Relaxed structures from a DFT study of Se on Ge's site at the intrinsic stacking fault on (111) in Ge (Fd-3m)

They can include metastable forms, forms that only their symmetry keeps from distorting, and reference structures, such as a clean host or a free molecule. Many lattices were held, and may come from another functional. Learned potentials proposed many of the starting structures, and made any amorphous part.

A periodic cell with the fault and a point defect at one site (191 Ge and 1 Se atoms), relaxed in r2SCAN:
192
Lattice="12.0491 -6.9566 0 0 13.9131 0 0 0 26.2725" pbc="T T T"
Ge 6.025 -3.479 2.437
Ge 10.044 -3.48 2.44
Ge 0.003 -0.002 2.442
Ge 4.019 -0.002 2.44
Ge 8.036 -0.002 2.44
Ge 2.011 3.476 2.44
Ge 6.03 3.478 2.436
Ge 10.044 3.477 2.44
Ge 0.003 6.952 2.437
Ge 4.019 6.955 2.44
Ge 8.036 6.955 2.44
Ge 2.011 10.433 2.44
Ge 8.034 -4.638 3.254
Ge 2.012 -1.161 3.261
Ge 6.028 -1.161 3.258
Ge 10.044 -1.161 3.258
Ge 0.004 2.317 3.261
Ge 4.023 2.319 3.252
Ge 8.037 2.318 3.258
Ge 2.012 5.795 3.258
Ge 6.029 5.796 3.258
Ge 10.045 5.796 3.262
Ge 0.004 9.271 3.254
Ge 4.019 9.274 3.258
Ge 8.029 -4.634 5.712
Ge 2.012 -1.161 5.722
Ge 6.028 -1.16 5.718
Ge 10.044 -1.161 5.717
Ge 0.004 2.318 5.722
Ge 4.029 2.322 5.709
Ge 8.038 2.317 5.718
Ge 2.013 5.795 5.718
Ge 6.029 5.797 5.718
Ge 10.044 5.795 5.723
Ge 0.004 9.266 5.712
Ge 4.019 9.273 5.717
Ge 10.04 -5.795 6.531
Ge 4.022 -2.321 6.537
Ge 8.035 -2.318 6.534
Ge 2.019 1.162 6.527
Ge 6.031 1.16 6.534
Ge 10.045 1.156 6.535
Ge 0.004 4.638 6.537
Ge 4.023 4.638 6.534
Ge 8.036 4.636 6.537
Ge 2.013 8.112 6.535
Ge 6.027 8.116 6.535
Ge 0.004 11.587 6.531
Ge 10.02 -5.785 8.988
Ge 4.022 -2.323 8.995
Ge 8.03 -2.316 8.991
Ge 2.037 1.173 8.985
Ge 6.033 1.161 8.991
Ge 10.043 1.151 8.993
Ge 0.002 4.64 8.995
Ge 4.025 4.64 8.991
Ge 8.031 4.634 8.994
Ge 2.012 8.108 8.991
Ge 6.021 8.117 8.993
Ge 0.003 11.566 8.989
Ge 0.006 0.001 9.657
Ge 6.03 -3.48 9.823
Ge 10.039 -3.47 9.816
Ge 4.03 -0.003 9.815
Ge 8.036 -0.001 9.82
Ge 2.015 3.487 9.815
Ge 6.026 3.476 9.823
Ge 10.038 3.469 9.817
Ge 0.004 6.957 9.823
Ge 4.019 6.955 9.82
Ge 8.026 6.953 9.816
Ge 2.018 10.425 9.817
Ge 6.035 -3.483 12.3
Ge 10.032 -3.442 12.287
Se 0.006 0.003 12.294
Ge 4.051 -0.011 12.285
Ge 8.033 -0.002 12.295
Ge 2.018 3.509 12.286
Ge 6.021 3.473 12.301
Ge 10.018 3.454 12.288
Ge 8.004 6.945 12.287
Ge 0.004 6.963 12.301
Ge 4.018 6.954 12.295
Ge 2.037 10.405 12.287
Ge 4.024 -2.325 13.131
Ge 8.028 -2.309 13.129
Ge 10.039 1.15 13.125
Ge 6.036 1.158 13.127
Ge 0.002 4.643 13.131
Ge 4.023 4.644 13.127
Ge 8.03 4.633 13.133
Ge 2.017 8.102 13.129
Ge 6.018 8.114 13.125
Ge 9.897 -5.709 13.169
Ge 2.158 1.243 13.168
Ge 0.006 11.421 13.169
Ge 10.018 -5.783 15.616
Ge 4.022 -2.322 15.607
Ge 8.034 -2.32 15.6
Ge 2.033 1.171 15.614
Ge 6.027 1.157 15.6
Ge 10.043 1.159 15.599
Ge 0.002 4.641 15.608
Ge 4.018 4.637 15.6
Ge 8.03 4.634 15.609
Ge 2.011 8.114 15.6
Ge 6.028 8.113 15.598
Ge 0.003 11.562 15.616
Ge 6.031 -3.483 16.423
Ge 10.043 -3.468 16.431
Ge 4.028 -0.006 16.43
Ge 8.036 0 16.421
Ge 2.011 3.487 16.43
Ge 6.022 3.474 16.424
Ge 10.034 3.472 16.431
Ge 0.002 6.96 16.423
Ge 4.02 6.955 16.421
Ge 8.026 6.95 16.431
Ge 2.021 10.428 16.431
Ge 0.001 13.91 16.39
Ge 10.044 -3.477 18.887
Ge 4.018 -0.005 18.886
Ge 8.034 -0.002 18.879
Ge 2.007 3.478 18.886
Ge 6.024 3.475 18.882
Ge 10.038 3.476 18.886
Ge 0 6.956 18.881
Ge 4.017 6.954 18.879
Ge 8.032 6.951 18.886
Ge 2.013 10.433 18.887
Ge 6.026 10.432 18.881
Ge 0 13.911 18.863
Ge 8.035 -4.64 19.698
Ge 2.005 -1.159 19.696
Ge 6.029 -1.162 19.7
Ge 10.041 -1.158 19.702
Ge 0.001 2.312 19.696
Ge 4.016 2.316 19.699
Ge 8.031 2.315 19.702
Ge 2.01 5.798 19.7
Ge 6.023 5.794 19.702
Ge 10.046 5.798 19.696
Ge 0.001 9.275 19.698
Ge 4.02 9.271 19.702
Ge 8.034 -4.64 22.157
Ge 2.007 -1.16 22.155
Ge 6.027 -1.162 22.158
Ge 10.042 -1.16 22.159
Ge 0.001 2.314 22.155
Ge 4.017 2.317 22.158
Ge 8.033 2.316 22.159
Ge 2.01 5.796 22.158
Ge 6.025 5.795 22.159
Ge 10.044 5.796 22.154
Ge 0.001 9.274 22.158
Ge 4.019 9.272 22.159
Ge 10.043 -5.799 22.976
Ge 4.017 -2.32 22.973
Ge 8.035 -2.321 22.977
Ge 2.01 1.158 22.976
Ge 6.026 1.157 22.977
Ge 10.043 1.159 22.977
Ge 0.002 4.634 22.973
Ge 4.017 4.636 22.977
Ge 8.036 4.637 22.973
Ge 2.01 8.115 22.977
Ge 6.027 8.114 22.977
Ge 0.002 11.593 22.976
Ge 10.043 -5.799 25.435
Ge 4.017 -2.32 25.432
Ge 8.035 -2.321 25.436
Ge 2.01 1.157 25.435
Ge 6.026 1.157 25.435
Ge 10.043 1.158 25.436
Ge 0.002 4.635 25.432
Ge 4.018 4.636 25.436
Ge 8.036 4.637 25.432
Ge 2.01 8.114 25.436
Ge 6.027 8.114 25.436
Ge 0.002 11.593 25.435
Ge 6.026 -3.479 26.251
Ge 10.044 -3.48 26.253
Ge 0.003 -0.002 26.254
Ge 4.018 -0.002 26.253
Ge 8.035 -0.001 26.253
Ge 2.01 3.477 26.253
Ge 6.029 3.478 26.25
Ge 10.044 3.478 26.254
Ge 0.003 6.953 26.251
Ge 4.019 6.955 26.254
Ge 8.036 6.955 26.254
Ge 2.011 10.434 26.253

A periodic cell with the fault and a point defect at one site (191 Ge and 1 Se atoms), relaxed in r2SCAN:
192
Lattice="12.0491 -6.9566 0 0 13.9131 0 0 0 26.2725" pbc="T T T"
Ge 10.042 -3.48 2.433
Ge 4.018 -0.002 2.433
Ge 8.035 -0.002 2.432
Ge 2.01 3.476 2.433
Ge 6.031 3.479 2.426
Ge 10.042 3.475 2.434
Ge 0.002 6.947 2.425
Ge 4.018 6.954 2.432
Ge 8.034 6.954 2.434
Ge 2.01 10.432 2.433
Ge 6.021 10.435 2.426
Ge 0.002 13.91 2.437
Ge 8.029 -4.636 3.241
Ge 4.024 2.32 3.243
Ge 0.002 9.265 3.241
Ge 2.011 -1.162 3.254
Ge 6.027 -1.161 3.251
Ge 10.043 -1.161 3.251
Ge 0.002 2.317 3.254
Ge 8.035 2.317 3.251
Ge 2.011 5.795 3.251
Ge 6.027 5.795 3.251
Ge 10.043 5.795 3.255
Ge 4.019 9.273 3.251
Ge 8.026 -4.635 5.7
Ge 6.029 -1.161 5.711
Ge 10.04 -1.16 5.711
Ge 0.001 2.325 5.715
Ge 4.026 2.321 5.703
Ge 8.034 2.314 5.711
Ge 2.013 5.797 5.711
Ge 6.024 5.796 5.711
Ge 10.036 5.791 5.718
Ge 0.002 9.262 5.7
Ge 4.019 9.27 5.711
Ge 2.017 12.746 5.716
Ge 10.034 -5.793 6.511
Ge 4.026 -2.325 6.531
Ge 8.036 -2.321 6.534
Ge 2.018 1.161 6.511
Ge 6.026 1.157 6.535
Ge 10.043 1.159 6.534
Ge 0.002 4.644 6.531
Ge 4.018 4.635 6.535
Ge 8.028 4.632 6.531
Ge 2.011 8.115 6.534
Ge 6.029 8.113 6.534
Ge 0.003 11.58 6.511
Ge 9.912 -5.719 8.95
Ge 0.005 11.439 8.95
Ge 8.026 -2.309 8.991
Ge 10.039 1.146 8.992
Ge 2.142 1.233 8.951
Ge 6.038 1.16 8.993
Ge 0.002 4.642 8.987
Ge 4.027 4.644 8.992
Ge 8.031 4.633 8.988
Ge 2.016 8.101 8.991
Ge 6.015 8.116 8.991
Ge 4.023 11.589 8.987
Ge 6.033 -3.482 9.817
Ge 10.033 -3.447 9.825
Se 0.006 0.002 9.829
Ge 4.049 -0.01 9.826
Ge 8.033 -0.002 9.821
Ge 2.019 3.507 9.826
Ge 6.023 3.474 9.819
Ge 10.022 3.454 9.825
Ge 8.006 6.948 9.824
Ge 0.004 6.961 9.817
Ge 4.017 6.953 9.821
Ge 2.033 10.408 9.825
Ge 6.031 -3.479 12.293
Ge 10.043 -3.471 12.297
Ge 4.029 -0.003 12.297
Ge 8.036 0 12.295
Ge 2.014 3.486 12.298
Ge 6.027 3.478 12.295
Ge 10.04 3.473 12.296
Ge 0.005 6.959 12.293
Ge 4.02 6.955 12.295
Ge 8.03 6.954 12.296
Ge 2.017 10.429 12.297
Ge 0.008 0.002 12.472
Ge 10.022 -5.785 13.134
Ge 4.023 -2.322 13.123
Ge 8.033 -2.316 13.125
Ge 2.038 1.174 13.137
Ge 6.032 1.16 13.125
Ge 10.043 1.155 13.123
Ge 0.003 4.641 13.123
Ge 4.022 4.64 13.125
Ge 8.033 4.636 13.123
Ge 2.013 8.111 13.125
Ge 6.024 8.117 13.123
Ge 0.003 11.568 13.134
Ge 10.035 -5.792 15.607
Ge 4.02 -2.319 15.6
Ge 8.035 -2.318 15.599
Ge 2.022 1.165 15.61
Ge 6.03 1.159 15.6
Ge 10.044 1.158 15.598
Ge 0.003 4.638 15.6
Ge 4.02 4.639 15.6
Ge 8.036 4.637 15.6
Ge 2.012 8.114 15.599
Ge 6.027 8.116 15.598
Ge 0.003 11.583 15.607
Ge 6.029 -3.478 16.42
Ge 10.044 -3.473 16.425
Ge 0.004 0 16.407
Ge 4.026 -0.003 16.426
Ge 8.038 0 16.42
Ge 2.012 3.485 16.427
Ge 6.028 3.478 16.42
Ge 10.04 3.475 16.425
Ge 0.004 6.957 16.42
Ge 4.021 6.957 16.42
Ge 8.031 6.955 16.425
Ge 2.016 10.431 16.425
Ge 6.026 -3.479 18.877
Ge 10.043 -3.476 18.881
Ge 0.002 -0.001 18.867
Ge 4.02 -0.004 18.882
Ge 8.035 0 18.877
Ge 2.009 3.48 18.882
Ge 6.026 3.477 18.877
Ge 10.04 3.477 18.881
Ge 0.002 6.956 18.877
Ge 4.018 6.955 18.877
Ge 8.032 6.954 18.881
Ge 2.012 10.433 18.881
Ge 8.035 -4.638 19.695
Ge 2.008 -1.159 19.693
Ge 6.03 -1.161 19.697
Ge 10.043 -1.157 19.698
Ge 0.002 2.316 19.693
Ge 4.018 2.318 19.694
Ge 8.033 2.317 19.698
Ge 2.011 5.799 19.697
Ge 6.024 5.795 19.698
Ge 10.045 5.798 19.692
Ge 0.002 9.275 19.695
Ge 4.021 9.273 19.697
Ge 8.035 -4.639 22.153
Ge 2.008 -1.16 22.15
Ge 6.028 -1.162 22.153
Ge 10.042 -1.159 22.154
Ge 0.001 2.316 22.15
Ge 4.018 2.317 22.153
Ge 8.033 2.316 22.154
Ge 2.011 5.797 22.154
Ge 6.024 5.795 22.154
Ge 10.044 5.796 22.15
Ge 0.002 9.274 22.154
Ge 4.019 9.273 22.154
Ge 10.043 -5.799 22.971
Ge 4.018 -2.319 22.966
Ge 8.036 -2.321 22.972
Ge 2.009 1.158 22.971
Ge 6.026 1.157 22.972
Ge 10.043 1.159 22.972
Ge 0.003 4.635 22.966
Ge 4.017 4.635 22.972
Ge 8.036 4.637 22.967
Ge 2.01 8.115 22.972
Ge 6.027 8.114 22.972
Ge 0.002 11.594 22.971
Ge 8.034 -2.322 25.43
Ge 2.01 1.157 25.43
Ge 6.025 1.157 25.43
Ge 10.042 1.158 25.43
Ge 0.001 4.633 25.423
Ge 4.017 4.635 25.43
Ge 8.036 4.637 25.425
Ge 2.009 8.114 25.43
Ge 6.026 8.114 25.43
Ge 10.042 8.114 25.43
Ge 0.001 11.592 25.43
Ge 4.016 11.593 25.423
Ge 6.022 -3.478 26.243
Ge 10.044 -3.48 26.247
Ge 0.002 -0.002 26.249
Ge 4.018 -0.003 26.248
Ge 8.035 -0.002 26.246
Ge 2.008 3.476 26.248
Ge 6.029 3.478 26.242
Ge 10.042 3.478 26.248
Ge 0.002 6.95 26.242
Ge 4.018 6.954 26.246
Ge 8.035 6.953 26.248
Ge 2.011 10.434 26.247

A periodic cell with the fault and a point defect at one site (191 Ge and 1 Se atoms), relaxed in r2SCAN:
192
Lattice="12.0491 -6.9566 0 0 13.9131 0 0 0 26.2725" pbc="T T T"
Ge 12.047 -6.956 2.441
Ge 6.023 -3.478 2.438
Ge 10.033 -3.473 2.431
Ge 4.015 0.001 2.442
Ge 8.031 0.001 2.438
Ge 12.047 0.001 2.438
Ge 2.006 3.48 2.441
Ge 6.029 3.483 2.431
Ge 10.039 3.479 2.438
Ge 4.015 6.958 2.438
Ge 8.031 6.958 2.438
Ge 2.007 10.429 2.432
Ge 12.043 -4.633 3.25
Ge 8.031 -4.636 3.256
Ge 6.024 -1.159 3.258
Ge 10.039 -1.157 3.256
Ge 4.02 2.323 3.25
Ge 8.033 2.321 3.256
Ge 12.048 2.319 3.255
Ge 2.007 5.8 3.256
Ge 6.024 5.799 3.256
Ge 10.038 5.797 3.256
Ge 4.016 9.275 3.256
Ge 2.007 12.75 3.251
Ge 8.027 -4.636 5.715
Ge 12.026 -4.623 5.708
Ge 6.03 -1.162 5.717
Ge 10.036 -1.155 5.715
Ge 4.038 2.333 5.709
Ge 8.035 2.322 5.715
Ge 12.046 2.316 5.715
Ge 2.007 5.805 5.715
Ge 6.026 5.802 5.715
Ge 10.034 5.795 5.714
Ge 4.016 9.272 5.715
Ge 2.007 12.729 5.71
Ge 2.008 1.162 6.403
Ge 4.025 -2.322 6.535
Ge 8.035 -2.32 6.543
Ge 6.032 1.156 6.535
Ge 10.04 1.161 6.54
Ge 0 4.649 6.534
Ge 4.015 4.649 6.535
Ge 8.029 4.638 6.541
Ge 12.039 4.635 6.533
Ge 2.006 8.121 6.541
Ge 6.024 8.118 6.541
Ge 10.033 8.112 6.534
Ge 8.024 -2.315 9.002
Ge 12.02 -2.293 8.99
Se 2.002 1.161 9.006
Ge 6.053 1.171 8.991
Ge 10.04 1.161 8.999
Ge 8.036 4.643 9
Ge 12.039 4.606 8.989
Ge 4.037 4.659 8.99
Ge 2.004 8.109 9
Ge 6.023 8.118 9
Ge 10.007 8.126 8.989
Ge 4.022 11.559 8.991
Ge 10.032 -3.475 9.827
Ge 8.039 -0.001 9.824
Ge 12.042 0.012 9.826
Ge 6.028 3.483 9.828
Ge 10.032 3.472 9.824
Ge 4.016 6.965 9.823
Ge 8.021 6.957 9.825
Ge 2.005 10.428 9.827
Ge 6.03 10.427 9.827
Ge 4.167 -0.091 9.879
Ge 2.002 3.658 9.88
Ge 11.89 6.867 9.882
Ge 6.023 -3.477 12.297
Ge 10.036 -3.475 12.303
Ge 4.041 -0.014 12.316
Ge 8.03 0.003 12.297
Ge 12.046 0.001 12.297
Ge 2.006 3.509 12.316
Ge 6.027 3.482 12.303
Ge 10.04 3.479 12.296
Ge 12.021 6.943 12.317
Ge 4.015 6.956 12.296
Ge 8.031 6.96 12.296
Ge 2.006 10.432 12.302
Ge 10.029 -5.79 13.133
Ge 8.026 -2.315 13.124
Ge 12.037 -2.312 13.131
Ge 2.006 1.16 13.093
Ge 6.031 1.166 13.133
Ge 10.038 1.16 13.12
Ge 4.024 4.644 13.132
Ge 8.035 4.642 13.123
Ge 12.047 4.627 13.132
Ge 2.006 8.111 13.123
Ge 6.021 8.116 13.12
Ge 4.014 11.583 13.132
Ge 10.037 -5.793 15.607
Ge 8.031 -2.316 15.6
Ge 12.044 -2.317 15.606
Ge 2.007 1.161 15.582
Ge 6.024 1.163 15.607
Ge 10.039 1.161 15.596
Ge 4.016 4.639 15.606
Ge 8.032 4.64 15.599
Ge 2.007 8.117 15.6
Ge 6.023 8.118 15.596
Ge -0.001 11.594 15.606
Ge 4.014 11.594 15.606
Ge 6.025 -3.478 16.423
Ge 10.038 -3.475 16.428
Ge 0.002 0.004 16.418
Ge 4.012 0.004 16.419
Ge 8.033 0.002 16.423
Ge 12.047 0.005 16.423
Ge 2.007 3.477 16.419
Ge 6.025 3.482 16.427
Ge 10.038 3.479 16.423
Ge 4.016 6.961 16.423
Ge 8.029 6.958 16.423
Ge 2.007 10.435 16.427
Ge 12.047 -6.955 18.876
Ge 6.022 -3.477 18.88
Ge 10.037 -3.476 18.884
Ge 4.012 0.002 18.876
Ge 8.031 0.001 18.88
Ge 12.046 0.002 18.879
Ge 2.005 3.479 18.876
Ge 6.023 3.48 18.883
Ge 10.038 3.479 18.879
Ge 4.014 6.958 18.879
Ge 8.03 6.958 18.88
Ge 2.006 10.435 18.883
Ge 8.03 -4.637 19.699
Ge 12.047 -4.636 19.697
Ge 2.006 -1.157 19.697
Ge 6.021 -1.157 19.694
Ge 10.039 -1.157 19.699
Ge 4.013 2.32 19.696
Ge 8.032 2.32 19.699
Ge 12.047 2.32 19.699
Ge 2.006 5.798 19.694
Ge 6.023 5.799 19.699
Ge 10.04 5.799 19.694
Ge 4.015 9.276 19.699
Ge 8.03 -4.637 22.157
Ge 12.047 -4.637 22.156
Ge 2.006 -1.158 22.156
Ge 6.021 -1.158 22.153
Ge 10.039 -1.158 22.158
Ge 4.014 2.32 22.156
Ge 8.031 2.32 22.157
Ge 12.046 2.32 22.157
Ge 2.006 5.797 22.153
Ge 6.022 5.799 22.157
Ge 10.04 5.799 22.153
Ge 4.015 9.277 22.157
Ge 10.04 -5.796 22.974
Ge 4.015 -2.316 22.974
Ge 8.029 -2.316 22.972
Ge 2.006 1.161 22.976
Ge 6.022 1.161 22.974
Ge 10.039 1.161 22.976
Ge -0.001 4.639 22.974
Ge 4.014 4.639 22.974
Ge 8.033 4.641 22.971
Ge 12.047 4.64 22.974
Ge 2.006 8.116 22.972
Ge 6.023 8.117 22.976
Ge 10.039 -5.795 25.433
Ge 4.014 -2.318 25.433
Ge 8.028 -2.316 25.429
Ge 12.047 -2.318 25.433
Ge 2.007 1.161 25.435
Ge 6.023 1.161 25.433
Ge 10.039 1.161 25.435
Ge 4.015 4.638 25.433
Ge 8.034 4.641 25.428
Ge 2.007 8.114 25.429
Ge 6.023 8.117 25.435
Ge -0.001 11.595 25.433
Ge 10.036 -3.475 26.246
Ge 6.027 3.482 26.246
Ge 2.007 10.432 26.247
Ge 12.048 -6.955 26.253
Ge 6.023 -3.477 26.252
Ge 4.015 0.001 26.254
Ge 8.031 0.002 26.252
Ge 12.048 0.001 26.251
Ge 2.007 3.48 26.253
Ge 10.04 3.48 26.252
Ge 4.015 6.957 26.251
Ge 8.032 6.958 26.252

A periodic cell with the fault and a point defect at one site (191 Ge and 1 Se atoms), relaxed in r2SCAN:
192
Lattice="12.0491 -6.9566 0 0 13.9131 0 0 0 26.2725" pbc="T T T"
Ge 10.018 -3.46 2.433
Ge 4.04 0.009 2.434
Ge 8.034 -0.001 2.437
Ge 12.048 -0.008 2.441
Ge 10.036 3.449 2.432
Ge 2.029 3.493 2.434
Ge 6.03 3.48 2.44
Ge 4.017 6.956 2.437
Ge 8.007 6.965 2.432
Se 12.045 6.954 2.445
Ge 2.014 10.404 2.432
Ge 6.018 10.436 2.441
Ge 8.026 -4.635 3.268
Ge 12.045 -4.482 3.321
Ge 6.031 -1.162 3.263
Ge 10.037 -1.151 3.265
Ge 4.022 2.321 3.268
Ge 8.028 2.311 3.264
Ge 9.904 5.717 3.323
Ge 2.01 5.802 3.263
Ge 6.016 5.794 3.263
Ge 0 9.267 3.267
Ge 4.022 9.266 3.265
Ge 2.142 12.671 3.321
Ge 8.027 -4.634 5.726
Ge 6.022 -1.16 5.722
Ge 10.042 -1.162 5.723
Ge 4.024 2.322 5.726
Ge 8.036 2.319 5.722
Ge 2.008 5.793 5.722
Ge 6.027 5.798 5.722
Ge 0.001 9.267 5.726
Ge 4.015 9.276 5.723
Ge 2.017 -1.165 5.754
Ge 0.001 2.327 5.754
Ge 10.035 5.792 5.756
Ge 10.034 -5.793 6.547
Ge 8.032 -2.316 6.545
Ge 2.017 1.163 6.545
Ge 6.029 1.158 6.545
Ge 10.04 1.157 6.545
Ge 4.019 4.64 6.545
Ge 2.012 8.112 6.545
Ge 6.023 8.115 6.545
Ge 0.002 11.584 6.547
Ge 4.026 -2.325 6.558
Ge 0 4.648 6.558
Ge 8.025 4.632 6.557
Ge 8.031 -2.32 9.003
Ge 12.048 -2.312 9.015
Ge 2.009 1.159 9.003
Ge 6.024 1.158 9.003
Ge 10.041 1.157 9.003
Ge 4.016 4.636 9.003
Ge 8.025 4.632 9.014
Ge 2.007 8.114 9.003
Ge 6.024 8.116 9.003
Ge 10.039 8.115 9.005
Ge -0.001 11.591 9.005
Ge 4.022 11.589 9.015
Ge 6.03 -3.482 9.833
Ge 10.039 -3.478 9.826
Ge 0 -0.001 9.822
Ge 4.018 -0.001 9.825
Ge 8.033 -0.001 9.825
Ge 2.009 3.479 9.824
Ge 6.018 3.474 9.833
Ge 10.04 3.476 9.825
Ge 0.001 6.962 9.833
Ge 4.016 6.955 9.825
Ge 8.031 6.955 9.825
Ge 2.009 10.432 9.826
Ge 6.03 -3.481 12.304
Ge 10.04 -3.479 12.299
Ge 0.001 0 12.299
Ge 4.017 0.001 12.297
Ge 8.034 -0.001 12.301
Ge 2.011 3.477 12.297
Ge 6.021 3.475 12.305
Ge 10.043 3.478 12.298
Ge 0.001 6.961 12.304
Ge 4.017 6.956 12.3
Ge 8.034 6.957 12.298
Ge 2.008 10.433 12.299
Ge 10.041 -5.798 13.124
Ge 4.017 -2.319 13.118
Ge 8.035 -2.319 13.128
Ge 2.009 1.159 13.123
Ge 6.025 1.156 13.127
Ge 10.039 1.16 13.126
Ge 0.001 4.636 13.118
Ge 4.014 4.638 13.126
Ge 8.033 4.636 13.119
Ge 2.01 8.117 13.127
Ge 6.025 8.112 13.126
Ge 0 11.593 13.124
Ge 10.042 -5.799 15.599
Ge 4.016 -2.319 15.593
Ge 8.033 -2.32 15.601
Ge 2.008 1.158 15.599
Ge 6.025 1.157 15.6
Ge 10.041 1.159 15.6
Ge 0.001 4.635 15.593
Ge 4.016 4.637 15.6
Ge 8.035 4.637 15.593
Ge 2.009 8.115 15.601
Ge 6.025 8.114 15.6
Ge 0 11.593 15.599
Ge 6.023 -3.478 16.415
Ge 10.044 -3.479 16.419
Ge 0.001 -0.001 16.421
Ge 4.017 -0.002 16.419
Ge 8.034 -0.001 16.421
Ge 2.008 3.478 16.419
Ge 6.028 3.479 16.415
Ge 10.042 3.478 16.419
Ge 0.001 6.953 16.415
Ge 4.018 6.956 16.421
Ge 8.034 6.955 16.419
Ge 2.01 10.435 16.419
Ge 10.04 -3.481 18.874
Ge 4.016 -0.002 18.875
Ge 8.032 -0.002 18.877
Ge 2.008 3.476 18.875
Ge 6.028 3.478 18.87
Ge 10.04 3.475 18.875
Ge -0.001 6.95 18.869
Ge 4.016 6.954 18.877
Ge 8.032 6.955 18.875
Ge 2.007 10.432 18.875
Ge 6.02 10.435 18.87
Ge -0.001 13.911 18.878
Ge 6.024 -1.161 19.692
Ge 10.041 -1.162 19.692
Ge 0 2.318 19.693
Ge 4.021 2.32 19.684
Ge 8.033 2.317 19.693
Ge 2.008 5.795 19.692
Ge 6.025 5.795 19.693
Ge 10.04 5.795 19.693
Ge 0 9.268 19.684
Ge 4.016 9.274 19.693
Ge 8.028 9.276 19.684
Ge 2.009 12.751 19.694
Ge 8.024 -4.634 22.139
Ge 4.023 2.321 22.14
Ge 0.001 9.263 22.139
Ge 6.025 -1.161 22.151
Ge 10.04 -1.162 22.151
Ge -0.001 2.317 22.153
Ge 8.032 2.316 22.152
Ge 2.008 5.795 22.151
Ge 6.023 5.795 22.152
Ge 10.04 5.794 22.152
Ge 4.016 9.272 22.151
Ge 2.008 12.75 22.153
Ge 8.032 -2.32 22.968
Ge 2.015 1.161 22.956
Ge 6.025 1.158 22.968
Ge 10.042 1.157 22.967
Ge 0 4.637 22.967
Ge 4.017 4.636 22.968
Ge 8.031 4.635 22.968
Ge 2.009 8.113 22.968
Ge 6.024 8.115 22.967
Ge 10.033 8.118 22.955
Ge 0 11.583 22.955
Ge 4.018 11.591 22.968
Ge 8.03 -2.319 25.427
Ge 2.028 1.169 25.411
Ge 6.026 1.158 25.428
Ge 10.04 1.155 25.427
Ge 0 4.642 25.426
Ge 4.017 4.637 25.428
Ge 8.027 4.633 25.427
Ge 2.009 8.111 25.427
Ge 6.021 8.115 25.427
Ge 10.018 8.127 25.41
Ge 0 11.566 25.41
Ge 4.022 11.589 25.427
Ge 12.047 6.953 26.088
Ge 10.044 -3.473 26.246
Ge 4.02 -0.007 26.246
Ge 8.033 -0.001 26.25
Ge 2.006 3.482 26.246
Ge 10.034 3.475 26.245
Ge 8.028 6.95 26.246
Ge 4.017 6.955 26.25
Ge 2.016 10.432 26.245
Ge 6.022 3.475 26.254
Ge 0 6.958 26.253
Ge 6.028 10.431 26.254
